Relaxed structures: Ge0.875Sn0.125/Si0.25Ge0.625Sn0.125 on Ge0.885Sn0.115(001)

Each layer is strained to the substrate's lattice, and an alloy is one quasirandom cell.

Bulk Ge0.875Sn0.125, strained in its (001) plane (28 Ge and 4 Sn atoms), relaxed in r2SCAN+rVV10:
32
Lattice="8.1346 0 0 0 8.1346 0 0 0 11.5563" pbc="T T T"
Ge 0.02 0.002 0.723
Ge 0.034 4.072 0.742
Ge 4.037 4.132 0.844
Ge 4.052 8.069 0.823
Ge 2.003 4.08 2.189
Ge 6.133 4.095 2.17
Ge 2.005 8.12 2.19
Ge 6.134 8.103 2.168
Ge 1.951 2.047 3.514
Ge 6.188 2.031 3.538
Ge 2.018 6.082 3.612
Ge 6.12 6.099 3.635
Ge 0.035 2.048 5.001
Sn 4.04 2.043 5.015
Ge 0.019 6.085 5.028
Ge 4.05 6.078 5.041
Ge 0.097 8.131 6.373
Ge 0.02 4.071 6.452
Ge 3.952 8.051 6.48
Ge 4.055 4.133 6.557
Sn 6.126 0.053 7.864
Ge 6.137 4.033 7.873
Ge 2.004 4.096 7.948
Ge 1.99 8.1 7.939
Ge 1.952 2.031 9.308
Ge 6.195 2.129 9.377
Ge 2.009 6.098 9.423
Sn 6.104 6.027 9.504
Sn 4.057 2.048 10.847
Ge 0.023 2.054 10.841
Ge 0.098 6.092 10.935
Ge 3.955 6.087 10.949

Bulk Si0.25Ge0.625Sn0.125, strained in its (001) plane (20 Ge, 8 Si and 4 Sn atoms), relaxed in r2SCAN+rVV10:
32
Lattice="8.1346 0 0 0 8.1346 0 0 0 11.3275" pbc="T T T"
Ge 3.97 0.035 0.647
Ge 0.121 0.103 0.746
Ge 4.051 4.022 0.72
Ge 0.014 3.97 0.822
Si 2.066 8.125 2.149
Sn 6.087 0.034 2.155
Ge 6.077 4.023 2.171
Ge 2.057 4.079 2.168
Ge 2.063 2.023 3.525
Si 2.048 6.113 3.501
Ge 6.09 6.018 3.625
Ge 6.078 2.112 3.656
Ge 0.021 2.057 4.937
Ge 0.071 6.082 4.939
Ge 4.047 2.059 4.984
Ge 3.995 6.082 4.982
Ge 0.1 0.023 6.311
Si 3.963 0.035 6.282
Si 4.044 4.04 6.352
Ge 0.01 4.051 6.377
Si 2.078 0.145 7.684
Ge 2.074 3.934 7.701
Ge 6.043 4.069 7.775
Sn 6.056 8.123 7.772
Sn 2.119 6.121 9.057
Si 2.078 2.03 9.162
Si 5.991 6.006 9.207
Ge 6.071 2.111 9.299
Ge 0.076 2.062 10.599
Si 4.007 2.051 10.601
Ge 4.121 6.07 10.671
Sn 8.063 6.078 10.663

A superlattice of the two layers (76 Ge, 10 Si and 10 Sn atoms), relaxed in r2SCAN:
96
Lattice="8.1346 0 0 0 8.1346 0 0 0 34.3258" pbc="T T T"
Ge 0.033 4.109 0.712
Ge 0.006 8.084 0.709
Ge 4.046 4.087 0.766
Ge 4.074 8.107 0.761
Ge 2.018 4.103 2.139
Ge 6.127 4.092 2.131
Ge 2.019 8.091 2.141
Ge 6.128 8.099 2.152
Ge 1.949 2.045 3.451
Ge 6.196 2.032 3.512
Ge 2.042 6.078 3.592
Ge 6.104 6.091 3.61
Ge 0.046 2.048 4.969
Sn 4.033 2.044 4.975
Ge 0.022 6.082 4.991
Ge 4.054 6.074 5.038
Ge 0.099 8.128 6.346
Ge 0.025 4.071 6.43
Ge 4.054 4.123 6.542
Ge 3.952 8.058 6.46
Sn 6.128 0.056 7.846
Ge 6.14 4.033 7.859
Ge 2.005 4.096 7.935
Ge 1.99 8.1 7.924
Ge 1.952 2.033 9.299
Ge 6.197 2.13 9.367
Ge 2.011 6.097 9.417
Sn 6.103 6.029 9.498
Ge 0.022 2.056 10.834
Sn 4.058 2.052 10.843
Ge 0.1 6.091 10.936
Ge 3.954 6.087 10.955
Ge 0.023 0.009 12.277
Ge 0.034 4.067 12.304
Ge 4.038 4.129 12.413
Ge 4.047 8.076 12.385
Ge 6.138 4.095 13.746
Ge 6.137 8.11 13.721
Ge 2 0.001 13.763
Ge 2 4.07 13.763
Ge 6.191 2.022 15.113
Ge 1.953 2.051 15.127
Ge 2.006 6.085 15.167
Ge 6.128 6.116 15.196
Ge 0.016 2.046 16.607
Sn 4.063 2.041 16.621
Ge 0.021 6.1 16.609
Ge 4.044 6.092 16.573
Ge 8.129 4.088 18.039
Ge 0.117 8.128 17.998
Ge 4.077 4.177 18.107
Ge 3.935 8.023 18.064
Ge 2.019 4.123 19.465
Ge 6.115 4.122 19.501
Si 2.013 8.086 19.497
Sn 6.109 8.097 19.472
Ge 2.033 2.035 20.813
Ge 6.091 2.119 20.897
Si 2.009 6.107 20.871
Ge 6.116 6.034 21.037
Ge 0.004 2.065 22.249
Ge 4.052 2.066 22.256
Ge 0.076 6.084 22.342
Ge 3.983 6.084 22.327
Si 3.961 0.052 23.601
Ge 0.099 0.045 23.664
Ge 0.004 4.037 23.733
Si 4.044 4.029 23.675
Si 2.086 0.158 25.023
Ge 2.081 3.922 25.04
Ge 6.034 4.06 25.122
Sn 6.046 8.129 25.117
Sn 2.12 6.121 26.395
Si 2.085 2.029 26.51
Si 5.986 6.002 26.555
Ge 6.065 2.11 26.654
Ge 0.083 2.059 27.944
Si 4.003 2.049 27.953
Ge 4.117 6.065 28.028
Sn 8.063 6.071 28.017
Ge 3.972 0.04 29.327
Ge 0.122 0.106 29.426
Ge 4.044 4.006 29.411
Ge 0.027 3.955 29.511
Sn 6.087 0.058 30.841
Ge 6.08 3.992 30.847
Si 2.071 8.125 30.829
Ge 2.062 4.065 30.89
Ge 6.092 6.008 32.246
Si 2.055 6.131 32.192
Ge 2.065 1.989 32.255
Ge 6.083 2.112 32.397
Ge 0.04 6.089 33.573
Ge 4.039 6.089 33.631
Ge 0.034 2.036 33.695
Ge 4.043 2.036 33.738
